Relaxed structures from a DFT study of S on C's site at the Si core of the basal 90° Shockley partial in SiC (P63mc)

They can include metastable forms and reference structures, such as a clean host or a free molecule. Learned potentials proposed many of the starting structures, and made any amorphous part.

The defect in the dipole's cell (C447SSi448, charge +2), relaxed in r2SCAN:
896
Lattice="19.5527 -20.1928 -1.5565 17.7566 20.1928 1.5522 0 0 12.3107" pbc="T T T"
Si 8.974 -2.385 -0.185
C 8.889 -5.502 -0.063
C 17.587 -17.962 -0.013
Si 19.383 -17.339 -0.009
C 19.46 -15.447 -0.01
Si 15.955 -14.78 -0.011
Si 21.25 -14.823 -0.012
C 15.975 -12.897 -0.011
C 21.285 -12.922 -0.014
Si 14.211 -12.264 -0.012
Si 19.516 -12.286 -0.012
Si 24.854 -12.316 -0.02
C 14.205 -10.396 -0.013
C 19.521 -10.395 -0.012
C 24.865 -10.402 -0.015
Si 12.43 -9.783 -0.014
Si 17.743 -9.763 -0.011
Si 23.081 -9.764 -0.013
Si 28.434 -9.772 -0.017
C 12.411 -7.913 -0.019
C 17.719 -7.871 -0.011
C 23.07 -7.852 -0.011
C 28.442 -7.836 -0.011
Si 8.882 -7.349 -0.035
Si 14.17 -7.278 -0.012
Si 19.486 -7.243 -0.01
Si 24.849 -7.219 -0.012
Si 30.238 -7.222 -0.02
C 14.128 -5.403 -0.009
C 19.433 -5.352 -0.009
C 24.815 -5.304 -0.008
C 30.263 -5.297 -0.025
Si 10.643 -4.884 -0.019
Si 5.41 -4.811 -0.021
Si 15.871 -4.747 -0.007
Si 21.194 -4.711 -0.011
Si 26.597 -4.679 0
Si 32.088 -4.697 -0.013
C 10.652 -3.055 -0.009
C 5.492 -2.926 -0.019
C 15.771 -2.856 0
C 21.08 -2.814 -0.013
C 32.159 -2.784 -0.014
Si 13.985 -2.252 0.003
Si 3.793 -2.238 0.011
Si 19.256 -2.199 -0.006
Si 24.605 -2.132 0.003
Si 30.379 -2.119 -0.033
C 13.783 -0.366 0.027
C 19.051 -0.313 -0.003
C 36.016 -0.303 -0.005
C 26.532 -2.731 0.051
C 4.057 -0.346 0.071
Si 5.936 0.243 0.123
Si 11.989 0.229 0.07
Si 27.031 0.646 0.177
Si 9.406 0.204 1.201
C 8.072 -3.027 1.362
Si 25.042 0.539 1.399
C 8.969 2.095 1.412
C 20.237 -17.979 1.534
C 22.123 -15.466 1.529
C 16.813 -15.426 1.528
Si 23.924 -14.853 1.521
Si 18.594 -14.803 1.528
C 13.329 -12.873 1.529
C 18.626 -12.91 1.527
C 23.955 -12.941 1.521
Si 16.862 -12.274 1.527
Si 22.18 -12.299 1.525
C 11.549 -10.405 1.526
C 16.861 -10.394 1.527
C 22.19 -10.398 1.526
C 27.54 -10.413 1.522
Si 9.772 -9.8 1.524
Si 15.085 -9.771 1.527
Si 20.407 -9.764 1.528
Si 25.76 -9.766 1.524
C 9.764 -7.939 1.511
C 15.062 -7.89 1.525
C 20.388 -7.864 1.529
C 25.759 -7.838 1.528
Si 11.528 -7.32 1.526
Si 16.822 -7.254 1.528
Si 22.161 -7.234 1.529
Si 27.547 -7.21 1.533
C 6.256 -5.455 1.515
C 11.508 -5.461 1.529
C 16.77 -5.37 1.531
C 22.113 -5.336 1.53
C 27.55 -5.266 1.544
Si 8.029 -4.875 1.457
Si 13.24 -4.784 1.529
Si 18.522 -4.727 1.531
Si 23.881 -4.692 1.532
Si 29.403 -4.698 1.531
C 2.89 -2.871 1.541
C 13.166 -2.895 1.541
C 18.409 -2.833 1.533
C 23.767 -2.792 1.534
C 29.442 -2.782 1.532
Si 6.374 -2.357 1.526
Si 11.394 -2.309 1.525
Si 16.604 -2.216 1.541
Si 21.922 -2.18 1.532
Si 33.124 -2.176 1.527
C 21.688 -0.296 1.53
C 33.366 -0.278 1.505
Si 19.882 0.329 1.54
Si 35.181 0.341 1.527
Si 30.176 0.508 1.513
C 14.381 2.178 1.55
C 19.723 2.221 1.542
Si 5.187 2.796 1.544
Si 10.753 2.756 1.515
Si 16.15 2.822 1.545
Si 21.461 2.869 1.54
Si 31.904 2.934 1.543
C 5.251 4.696 1.535
C 10.689 4.659 1.53
C 16.067 4.713 1.542
C 21.395 4.75 1.545
C 31.933 4.8 1.544
Si 7.059 5.304 1.508
Si 12.469 5.314 1.539
Si 17.835 5.357 1.543
Si 28.429 5.472 1.549
C 7.079 7.228 1.526
C 12.444 7.226 1.54
C 17.798 7.251 1.543
C 23.118 7.284 1.548
C 28.427 7.328 1.543
Si 10.656 7.849 1.537
Si 16.012 7.869 1.543
Si 21.339 7.891 1.545
Si 26.65 7.926 1.549
C 10.659 9.77 1.541
C 16.007 9.765 1.544
C 21.329 9.766 1.543
C 26.644 9.781 1.539
Si 14.23 10.399 1.543
Si 19.557 10.397 1.543
Si 24.866 10.388 1.54
C 14.252 12.308 1.546
C 19.572 12.287 1.544
C 24.865 12.253 1.535
Si 16.043 12.927 1.546
Si 21.348 12.9 1.542
C 16.097 14.824 1.549
C 21.39 14.781 1.543
Si 17.896 15.449 1.549
Si 27.572 -2.44 1.575
C 11.154 -0.42 1.592
C 1.348 -0.317 1.551
C 16.388 -0.331 1.558
Si 3.158 0.303 1.568
Si 14.566 0.286 1.583
C 3.357 2.194 1.551
C 30.109 2.339 1.556
C 24.913 2.385 1.555
Si 26.656 3.005 1.612
C 26.669 4.849 1.579
Si 23.141 5.41 1.552
C 18.006 17.346 1.556
Si 16.262 17.994 1.552
C 6.747 -0.522 1.758
S 28.128 -0.26 1.77
C 8.278 -0.526 2.471
Si 8.808 -2.356 2.905
Si 8.882 -7.336 3.045
C 8.878 -5.478 3.02
Si 10.617 -4.829 3.049
Si 24.655 -2.134 3.045
C 24.42 -0.245 2.999
C 30.832 -0.235 3.038
Si 22.537 0.362 3.048
Si 7.944 2.717 2.971
C 7.956 4.641 3.026
C 17.584 -17.962 3.068
Si 19.379 -17.338 3.071
C 19.457 -15.447 3.068
Si 15.961 -14.772 3.069
Si 21.247 -14.822 3.066
C 15.98 -12.892 3.067
C 21.284 -12.921 3.064
Si 14.213 -12.267 3.07
Si 19.514 -12.286 3.066
Si 24.856 -12.318 3.057
C 14.207 -10.399 3.067
C 19.52 -10.396 3.067
C 24.866 -10.403 3.063
Si 12.433 -9.788 3.065
Si 17.742 -9.764 3.067
Si 23.082 -9.765 3.065
Si 28.434 -9.771 3.064
C 12.417 -7.923 3.059
C 17.718 -7.873 3.068
C 23.071 -7.852 3.067
C 28.442 -7.835 3.073
Si 14.172 -7.28 3.063
Si 19.485 -7.243 3.068
Si 24.85 -7.22 3.069
Si 30.238 -7.222 3.077
C 14.131 -5.404 3.064
C 19.431 -5.353 3.07
C 24.818 -5.307 3.07
C 30.265 -5.297 3.087
Si 5.41 -4.817 3.065
Si 15.871 -4.745 3.07
Si 21.192 -4.713 3.07
Si 26.599 -4.678 3.1
Si 32.095 -4.705 3.075
C 5.497 -2.94 3.072
C 10.575 -2.935 3.056
C 15.768 -2.852 3.077
C 21.074 -2.819 3.07
C 32.178 -2.8 3.078
C 26.547 -2.732 3.1
Si 3.788 -2.248 3.08
Si 13.976 -2.246 3.085
Si 19.253 -2.2 3.073
Si 30.415 -2.127 3.079
C 13.697 -0.365 3.139
C 3.975 -0.35 3.11
C 19.042 -0.316 3.072
C 36.007 -0.301 3.077
Si 5.769 0.24 3.146
Si 0.515 0.323 3.094
Si 17.239 0.312 3.085
Si 32.607 0.372 3.068
C 6.071 2.131 3.067
C 11.662 2.12 3.086
C 17.068 2.205 3.082
C 22.353 2.246 3.081
C 32.723 2.265 3.08
Si 2.495 2.831 3.093
Si 13.451 2.782 3.089
Si 18.819 2.845 3.079
Si 24.06 2.938 3.104
Si 34.507 2.881 3.079
Si 29.302 3.033 3.107
C 13.377 4.681 3.08
C 18.74 4.731 3.081
C 24.03 4.804 3.101
C 29.307 4.866 3.086
Si 9.76 5.276 3.064
Si 15.156 5.335 3.082
Si 20.496 5.377 3.083
Si 25.777 5.459 3.109
Si 31.082 5.455 3.085
C 9.759 7.206 3.074
C 15.122 7.239 3.082
C 20.463 7.263 3.083
C 25.769 7.317 3.091
Si 7.979 7.856 3.069
Si 13.334 7.858 3.081
Si 18.681 7.879 3.082
Si 23.991 7.911 3.086
Si 29.312 7.93 3.083
C 13.333 9.766 3.083
C 18.672 9.766 3.082
C 23.983 9.773 3.08
Si 11.555 10.412 3.081
Si 16.899 10.398 3.082
Si 22.21 10.394 3.081
C 11.569 12.34 3.084
C 16.919 12.297 3.084
C 22.217 12.272 3.08
Si 13.37 12.945 3.084
Si 18.701 12.918 3.084
Si 23.99 12.871 3.074
C 18.754 14.808 3.087
C 13.412 14.851 3.085
Si 20.541 15.428 3.084
Si 15.228 15.464 3.087
C 15.328 17.367 3.089
Si 18.916 17.979 3.095
Si 11.818 0.22 3.187
C 27.541 2.405 3.172
Si 27.889 0.705 3.762
Si 8.341 0.213 4.293
C 8.058 -3.006 4.495
Si 30.04 0.559 4.523
C 8.797 2.081 4.502
C 20.236 -17.978 4.608
C 22.123 -15.464 4.603
C 16.81 -15.431 4.607
Si 23.923 -14.852 4.596
Si 18.592 -14.806 4.608
C 13.324 -12.884 4.607
C 18.625 -12.911 4.606
C 23.955 -12.94 4.596
Si 16.861 -12.276 4.608
Si 22.18 -12.298 4.602
C 11.55 -10.405 4.604
C 16.86 -10.395 4.607
C 22.19 -10.397 4.604
C 27.539 -10.413 4.599
Si 9.773 -9.801 4.599
Si 15.085 -9.769 4.605
Si 20.408 -9.763 4.605
Si 25.76 -9.764 4.603
C 9.765 -7.941 4.584
C 15.061 -7.888 4.604
C 20.39 -7.861 4.607
C 25.759 -7.837 4.607
Si 11.527 -7.318 4.589
Si 16.822 -7.254 4.606
Si 22.165 -7.23 4.607
Si 27.544 -7.2 4.616
C 6.257 -5.461 4.597
C 11.506 -5.456 4.582
C 16.769 -5.37 4.609
C 22.12 -5.329 4.608
C 27.535 -5.259 4.632
Si 8.021 -4.866 4.556
Si 13.246 -4.795 4.603
Si 18.521 -4.727 4.609
Si 23.892 -4.68 4.61
Si 29.34 -4.622 4.612
C 2.893 -2.865 4.621
C 13.18 -2.916 4.612
C 18.407 -2.834 4.612
C 23.802 -2.772 4.599
C 29.336 -2.625 4.607
Si 11.413 -2.363 4.626
Si 6.378 -2.298 4.608
Si 16.605 -2.216 4.616
Si 21.936 -2.176 4.602
Si 33.136 -2.177 4.613
C 1.364 -0.317 4.642
C 16.401 -0.331 4.623
C 21.69 -0.295 4.578
C 33.375 -0.282 4.616
Si 14.591 0.288 4.64
Si 19.881 0.329 4.6
Si 35.18 0.341 4.622
Si 25.091 0.394 4.61
C 3.372 2.188 4.635
C 14.396 2.181 4.623
C 19.717 2.22 4.616
C 24.956 2.291 4.634
C 30.161 2.405 4.629
Si 10.683 2.683 4.598
Si 5.207 2.781 4.628
Si 16.157 2.826 4.62
Si 21.454 2.869 4.618
Si 31.917 2.955 4.625
C 10.656 4.619 4.61
C 5.258 4.686 4.615
C 16.071 4.714 4.619
C 21.392 4.752 4.621
C 31.948 4.818 4.621
Si 7.066 5.291 4.587
Si 12.452 5.294 4.616
Si 17.837 5.358 4.62
Si 23.135 5.423 4.628
Si 28.428 5.465 4.637
C 7.081 7.22 4.604
C 12.436 7.215 4.618
C 17.799 7.252 4.621
C 23.114 7.293 4.625
C 28.427 7.324 4.624
Si 10.654 7.849 4.614
Si 16.013 7.87 4.62
Si 21.336 7.894 4.622
Si 26.65 7.924 4.628
C 10.658 9.771 4.618
C 16.007 9.766 4.621
C 21.327 9.768 4.62
C 26.643 9.779 4.616
Si 14.231 10.401 4.621
Si 19.556 10.398 4.621
Si 24.867 10.39 4.618
C 14.252 12.311 4.623
C 19.571 12.287 4.622
C 24.867 12.257 4.612
Si 16.043 12.928 4.623
Si 21.347 12.899 4.62
C 16.096 14.825 4.625
C 21.389 14.779 4.621
Si 17.896 15.45 4.626
C 18.005 17.349 4.632
Si 16.26 17.994 4.63
Si 27.386 -2.086 4.684
C 6.595 -0.402 4.687
Si 3.186 0.298 4.667
Si 26.649 3.014 4.698
C 26.661 4.853 4.655
C 11.024 -0.533 4.835
C 26.856 -0.252 4.861
C 9.482 -0.554 5.513
Si 8.974 -2.385 5.97
C 17.587 -17.964 6.144
Si 19.381 -17.34 6.147
C 19.459 -15.448 6.145
Si 15.946 -14.789 6.145
Si 21.249 -14.824 6.144
C 15.972 -12.902 6.144
C 21.285 -12.922 6.142
Si 14.209 -12.267 6.144
Si 19.515 -12.287 6.144
Si 24.854 -12.315 6.135
C 14.205 -10.398 6.143
C 19.521 -10.396 6.144
C 24.865 -10.402 6.141
Si 12.43 -9.784 6.142
Si 17.743 -9.763 6.144
Si 23.083 -9.761 6.143
Si 28.435 -9.771 6.14
C 12.411 -7.913 6.136
C 17.719 -7.872 6.145
C 23.074 -7.848 6.145
C 28.444 -7.839 6.147
Si 8.882 -7.349 6.12
Si 14.17 -7.279 6.143
Si 19.486 -7.242 6.146
Si 24.854 -7.209 6.147
Si 30.236 -7.215 6.139
C 8.889 -5.502 6.092
C 14.128 -5.403 6.146
C 19.432 -5.352 6.147
C 30.261 -5.29 6.134
Si 10.643 -4.884 6.136
Si 5.41 -4.811 6.134
Si 15.871 -4.747 6.148
Si 21.193 -4.71 6.146
Si 32.086 -4.695 6.145
C 10.652 -3.054 6.146
C 5.492 -2.926 6.136
C 21.08 -2.813 6.142
C 32.166 -2.785 6.14
Si 19.256 -2.198 6.149
Si 30.386 -2.115 6.135
C 19.05 -0.313 6.15
C 24.22 -0.262 6.106
C 30.668 -0.22 6.097
Si 22.472 0.352 6.13
Si 32.527 0.377 6.138
C 11.689 2.121 6.141
Si 7.955 2.721 6.09
C 7.96 4.644 6.125
Si 9.761 5.28 6.144
Si 7.979 7.856 6.146
C 24.826 -5.292 6.151
Si 26.613 -4.634 6.19
C 15.771 -2.856 6.155
C 26.562 -2.695 6.246
Si 13.985 -2.252 6.158
Si 3.793 -2.238 6.166
Si 24.63 -2.122 6.167
C 13.783 -0.365 6.182
C 4.058 -0.346 6.226
C 36.018 -0.304 6.153
Si 11.989 0.229 6.226
Si 0.51 0.323 6.169
Si 17.233 0.312 6.164
C 6.102 2.14 6.183
C 17.065 2.204 6.162
C 22.341 2.246 6.152
C 27.515 2.349 6.225
C 32.71 2.26 6.159
Si 2.493 2.834 6.167
Si 13.464 2.794 6.153
Si 18.818 2.843 6.158
Si 24.053 2.943 6.158
Si 34.497 2.874 6.162
Si 29.273 2.961 6.187
C 13.382 4.688 6.155
C 18.739 4.729 6.159
C 24.026 4.807 6.16
C 29.294 4.825 6.17
Si 15.159 5.338 6.157
Si 20.496 5.376 6.161
Si 31.069 5.435 6.163
Si 25.775 5.459 6.187
C 9.76 7.209 6.152
C 15.124 7.24 6.158
C 20.463 7.263 6.161
C 25.768 7.318 6.169
Si 13.335 7.857 6.156
Si 18.681 7.879 6.16
Si 23.99 7.911 6.164
Si 29.312 7.93 6.161
C 13.335 9.764 6.158
C 18.672 9.766 6.16
C 23.982 9.773 6.158
Si 11.557 10.407 6.159
Si 16.898 10.398 6.16
Si 22.209 10.394 6.159
C 11.576 12.328 6.164
C 16.919 12.298 6.162
C 22.217 12.271 6.158
Si 13.372 12.943 6.164
Si 18.701 12.918 6.161
Si 23.991 12.869 6.153
C 13.419 14.848 6.167
C 18.754 14.809 6.164
Si 20.542 15.43 6.163
Si 15.231 15.463 6.166
C 15.336 17.364 6.169
Si 18.918 17.98 6.175
Si 5.936 0.243 6.278
Si 27.146 0.536 6.579
Si 9.406 0.204 7.356
C 8.072 -3.027 7.517
Si 8.029 -4.875 7.612
Si 25.048 0.538 7.566
C 8.969 2.095 7.568
C 20.238 -17.98 7.689
C 22.123 -15.466 7.684
C 16.81 -15.43 7.683
Si 23.924 -14.853 7.676
Si 18.591 -14.805 7.682
C 13.327 -12.878 7.684
C 18.625 -12.911 7.682
C 23.955 -12.941 7.676
Si 16.86 -12.277 7.682
Si 22.181 -12.298 7.68
C 11.549 -10.406 7.682
C 16.86 -10.396 7.682
C 22.191 -10.396 7.681
C 27.54 -10.413 7.677
Si 9.772 -9.801 7.679
Si 15.085 -9.771 7.682
Si 20.408 -9.763 7.683
Si 25.76 -9.763 7.679
C 9.764 -7.939 7.667
C 15.062 -7.891 7.681
C 20.389 -7.863 7.684
C 25.762 -7.837 7.683
Si 11.528 -7.32 7.681
Si 16.822 -7.254 7.684
Si 22.163 -7.231 7.684
Si 27.548 -7.201 7.689
C 6.256 -5.455 7.671
C 11.508 -5.461 7.684
C 16.77 -5.37 7.686
C 22.114 -5.334 7.685
C 27.557 -5.275 7.7
Si 13.24 -4.784 7.684
Si 18.521 -4.726 7.686
Si 23.884 -4.685 7.686
Si 29.385 -4.664 7.688
C 2.89 -2.871 7.697
C 13.166 -2.895 7.696
C 18.408 -2.833 7.688
C 23.768 -2.788 7.686
C 29.456 -2.761 7.689
Si 6.374 -2.358 7.681
Si 11.394 -2.309 7.681
Si 16.604 -2.216 7.696
Si 21.925 -2.178 7.686
Si 33.126 -2.176 7.685
C 11.155 -0.42 7.747
C 1.35 -0.317 7.707
C 16.388 -0.33 7.713
C 21.678 -0.295 7.681
C 33.371 -0.281 7.663
Si 3.159 0.302 7.723
Si 14.566 0.286 7.738
Si 19.878 0.329 7.693
Si 35.177 0.339 7.683
Si 29.939 0.4 7.685
C 3.358 2.194 7.706
C 14.381 2.178 7.705
C 19.72 2.221 7.697
C 30.089 2.291 7.715
C 24.907 2.389 7.708
Si 5.187 2.795 7.699
Si 10.753 2.756 7.67
Si 16.15 2.822 7.701
Si 21.458 2.869 7.695
Si 31.869 2.902 7.702
C 5.251 4.696 7.69
C 10.689 4.659 7.686
C 16.067 4.713 7.698
C 21.394 4.751 7.701
C 31.924 4.783 7.699
C 26.665 4.851 7.729
Si 7.059 5.304 7.663
Si 12.47 5.314 7.694
Si 17.835 5.357 7.698
Si 23.14 5.41 7.707
Si 28.426 5.47 7.705
C 7.079 7.227 7.681
C 12.445 7.226 7.696
C 17.798 7.251 7.699
C 23.117 7.285 7.703
C 28.426 7.328 7.699
Si 10.656 7.849 7.693
Si 16.012 7.869 7.698
Si 21.338 7.891 7.7
Si 26.65 7.927 7.704
C 10.659 9.769 7.697
C 16.007 9.765 7.699
C 21.328 9.767 7.698
C 26.644 9.782 7.694
Si 14.231 10.399 7.699
Si 19.557 10.397 7.699
Si 24.866 10.389 7.696
C 14.252 12.309 7.702
C 19.572 12.287 7.7
C 24.865 12.253 7.69
Si 16.043 12.928 7.702
Si 21.347 12.9 7.697
C 16.097 14.824 7.704
C 21.39 14.781 7.698
Si 17.896 15.449 7.705
C 18.007 17.346 7.711
Si 16.263 17.994 7.709
Si 27.662 -2.105 7.76
Si 26.655 3.003 7.758
C 6.747 -0.522 7.913
C 28.167 -0.244 7.894
C 8.278 -0.526 8.626
Si 8.808 -2.356 9.061
C 24.377 -0.248 9.143
Si 7.944 2.717 9.126
C 17.583 -17.962 9.22
Si 19.379 -17.338 9.224
C 19.457 -15.447 9.222
Si 15.958 -14.774 9.222
Si 21.247 -14.822 9.221
C 15.979 -12.893 9.222
C 21.284 -12.921 9.219
Si 14.212 -12.268 9.223
Si 19.514 -12.287 9.221
Si 24.856 -12.317 9.212
C 14.207 -10.4 9.222
C 19.52 -10.396 9.221
C 24.866 -10.403 9.218
Si 12.432 -9.788 9.22
Si 17.742 -9.764 9.221
Si 23.084 -9.762 9.22
Si 28.434 -9.771 9.218
C 12.417 -7.923 9.215
C 17.718 -7.873 9.222
C 23.074 -7.849 9.222
C 28.443 -7.838 9.226
Si 8.882 -7.336 9.201
Si 14.172 -7.28 9.218
Si 19.485 -7.243 9.223
Si 24.855 -7.211 9.221
Si 30.236 -7.215 9.229
C 8.878 -5.478 9.175
C 14.131 -5.404 9.219
C 19.43 -5.353 9.225
C 24.828 -5.295 9.221
C 30.262 -5.291 9.239
Si 5.41 -4.817 9.22
Si 10.617 -4.829 9.204
Si 15.87 -4.745 9.225
Si 21.191 -4.713 9.223
Si 32.091 -4.701 9.229
Si 26.615 -4.637 9.222
C 5.497 -2.94 9.228
C 10.575 -2.935 9.211
C 15.768 -2.852 9.232
C 21.073 -2.819 9.223
C 32.183 -2.801 9.235
C 26.567 -2.697 9.226
Si 3.788 -2.248 9.236
Si 13.976 -2.246 9.24
Si 19.253 -2.2 9.228
Si 24.667 -2.132 9.192
Si 30.419 -2.113 9.223
C 19.039 -0.315 9.227
C 36.01 -0.302 9.231
C 30.824 -0.246 9.177
Si 0.515 0.322 9.249
Si 17.238 0.312 9.24
Si 22.523 0.36 9.199
Si 32.575 0.366 9.208
C 6.071 2.131 9.222
C 11.662 2.12 9.241
C 17.068 2.205 9.237
C 22.349 2.246 9.236
C 32.717 2.257 9.233
Si 2.496 2.83 9.248
Si 13.451 2.782 9.245
Si 18.818 2.845 9.234
Si 34.497 2.876 9.232
Si 29.282 3.011 9.245
C 7.956 4.641 9.181
C 13.377 4.681 9.236
C 18.74 4.731 9.236
C 29.302 4.856 9.238
Si 9.76 5.276 9.22
Si 15.156 5.335 9.237
Si 20.496 5.377 9.238
Si 31.075 5.446 9.237
C 9.759 7.206 9.23
C 15.122 7.239 9.237
C 20.463 7.263 9.239
C 25.769 7.318 9.246
Si 7.979 7.857 9.224
Si 13.334 7.858 9.237
Si 18.681 7.88 9.237
Si 23.99 7.911 9.242
Si 29.312 7.928 9.237
C 13.333 9.767 9.238
C 18.672 9.766 9.237
C 23.982 9.773 9.235
Si 11.555 10.413 9.236
Si 16.899 10.398 9.238
Si 22.209 10.394 9.236
C 11.569 12.342 9.24
C 16.919 12.297 9.24
C 22.216 12.272 9.235
Si 13.369 12.947 9.239
Si 18.701 12.918 9.239
Si 23.99 12.871 9.229
C 18.754 14.808 9.242
C 13.412 14.851 9.241
Si 20.541 15.428 9.24
Si 15.227 15.465 9.243
C 15.331 17.365 9.245
C 13.697 -0.365 9.295
C 3.975 -0.35 9.265
Si 5.769 0.24 9.301
Si 11.818 0.22 9.342
C 27.53 2.381 9.3
Si 24.058 2.938 9.253
C 24.029 4.804 9.257
Si 25.776 5.458 9.259
Si 18.916 17.979 9.25
Si 27.88 0.569 9.578
Si 8.341 0.213 10.448
Si 29.974 0.55 10.623
C 9.765 -7.942 10.739
Si 11.527 -7.318 10.744
C 11.506 -5.456 10.737
Si 8.021 -4.866 10.711
C 8.058 -3.006 10.651
C 23.798 -2.775 10.747
C 21.682 -0.296 10.733
Si 25.064 0.384 10.723
C 8.797 2.081 10.658
Si 7.066 5.291 10.742
C 20.236 -17.978 10.762
C 22.122 -15.464 10.758
C 16.811 -15.429 10.761
Si 23.923 -14.851 10.751
Si 18.593 -14.805 10.761
C 13.325 -12.881 10.762
C 18.625 -12.911 10.761
C 23.955 -12.94 10.751
Si 16.862 -12.274 10.761
Si 22.18 -12.298 10.757
C 11.55 -10.405 10.759
C 16.86 -10.394 10.761
C 22.19 -10.397 10.758
C 27.539 -10.414 10.754
Si 9.773 -9.802 10.754
Si 15.085 -9.769 10.76
Si 20.408 -9.763 10.76
Si 25.76 -9.764 10.756
C 15.061 -7.888 10.759
C 20.39 -7.862 10.761
C 25.759 -7.837 10.761
Si 16.822 -7.254 10.761
Si 22.164 -7.23 10.76
Si 27.544 -7.2 10.762
C 6.257 -5.461 10.752
C 16.769 -5.37 10.764
C 22.119 -5.33 10.761
C 27.534 -5.26 10.77
Si 13.246 -4.795 10.758
Si 18.521 -4.727 10.764
Si 23.891 -4.682 10.755
Si 29.339 -4.62 10.761
C 2.893 -2.865 10.777
C 13.181 -2.916 10.768
C 18.407 -2.834 10.767
C 29.332 -2.627 10.762
Si 11.413 -2.363 10.781
Si 6.378 -2.298 10.764
Si 16.605 -2.216 10.772
Si 21.932 -2.177 10.754
Si 33.135 -2.178 10.762
Si 27.381 -2.087 10.808
C 6.595 -0.403 10.843
C 1.364 -0.317 10.797
C 16.402 -0.331 10.779
C 33.375 -0.283 10.756
Si 3.186 0.298 10.823
Si 14.591 0.288 10.795
Si 19.877 0.329 10.757
Si 35.178 0.34 10.77
C 3.372 2.188 10.79
C 14.396 2.181 10.778
C 19.717 2.22 10.772
C 24.958 2.284 10.787
C 30.149 2.395 10.774
Si 10.683 2.683 10.754
Si 5.207 2.781 10.783
Si 16.157 2.825 10.776
Si 21.454 2.869 10.773
Si 31.905 2.947 10.769
Si 26.659 3.005 10.806
C 10.656 4.619 10.765
C 5.258 4.686 10.77
C 16.071 4.714 10.775
C 21.392 4.751 10.777
C 26.661 4.848 10.801
C 31.944 4.814 10.775
Si 12.452 5.294 10.771
Si 17.837 5.358 10.775
Si 23.135 5.422 10.783
Si 28.428 5.463 10.784
C 7.081 7.22 10.759
C 12.437 7.215 10.773
C 17.799 7.252 10.776
C 23.115 7.292 10.781
C 28.427 7.323 10.779
Si 10.654 7.849 10.769
Si 16.013 7.87 10.775
Si 21.337 7.894 10.778
Si 26.65 7.923 10.782
C 10.659 9.77 10.773
C 16.007 9.766 10.776
C 21.327 9.768 10.776
C 26.643 9.778 10.772
Si 14.231 10.402 10.776
Si 19.556 10.398 10.777
Si 24.867 10.39 10.773
C 14.252 12.311 10.778
C 19.571 12.287 10.778
C 24.867 12.257 10.767
Si 16.043 12.928 10.778
Si 21.347 12.899 10.775
C 16.097 14.825 10.781
C 21.389 14.779 10.777
Si 17.896 15.45 10.782
C 18.006 17.349 10.788
Si 16.26 17.994 10.785
C 26.858 -0.248 10.889
C 11.024 -0.533 10.991
C 9.483 -0.554 11.668
C 30.664 -0.213 12.229
Si 7.955 2.721 12.245
C 24.22 -0.271 12.252
Si 0.509 0.324 12.323
Si 17.233 0.312 12.321
Si 22.468 0.35 12.282
Si 32.547 0.38 12.268
C 6.102 2.14 12.339
C 11.689 2.121 12.297
C 17.066 2.204 12.318
C 22.345 2.244 12.308
C 32.712 2.265 12.309
Si 2.493 2.834 12.322
Si 13.463 2.794 12.308
Si 18.819 2.843 12.314
Si 24.057 2.942 12.31
Si 34.502 2.877 12.311
Si 29.285 2.975 12.312
C 7.96 4.644 12.28
C 13.382 4.688 12.311
C 18.74 4.729 12.315
C 24.029 4.804 12.316
C 29.297 4.832 12.324
Si 9.761 5.28 12.299
Si 15.159 5.338 12.312
Si 20.496 5.375 12.316
Si 31.072 5.441 12.313
Si 25.779 5.452 12.338
C 9.76 7.209 12.307
C 15.124 7.24 12.313
C 20.463 7.262 12.316
C 25.77 7.312 12.325
Si 7.979 7.856 12.301
Si 13.335 7.857 12.311
Si 18.681 7.879 12.316
Si 23.991 7.909 12.319
Si 29.312 7.93 12.315
C 13.335 9.764 12.313
C 18.672 9.766 12.315
C 23.983 9.772 12.313
Si 11.557 10.407 12.312
Si 16.899 10.398 12.316
Si 22.21 10.393 12.314
C 11.576 12.328 12.316
C 16.919 12.298 12.317
C 22.217 12.271 12.313
Si 13.372 12.943 12.318
Si 18.701 12.918 12.317
Si 23.991 12.868 12.308
C 13.419 14.847 12.322
C 18.754 14.809 12.319
Si 20.542 15.43 12.318
Si 15.23 15.463 12.321
C 15.336 17.364 12.326
Si 18.918 17.98 12.33
C 27.521 2.394 12.372
